Relaxed crystal structures

ThZr4 (I4/m), relaxed in r2SCAN:
{"group": "I4/m", "cell": {"a": 7.322, "c": 4.635}, "sites": [["Th", "2a", 0, 0, 0], ["Zr", "8h", 0.1938, 0.4079, 0]]}

Ni3Al (Pm-3m), no spin, relaxed in r2SCAN:
{"group": "Pm-3m", "cell": {"a": 3.52}, "sites": [["Al", "1a", 0, 0, 0], ["Ni", "3c", 0, 0.5, 0.5]]}
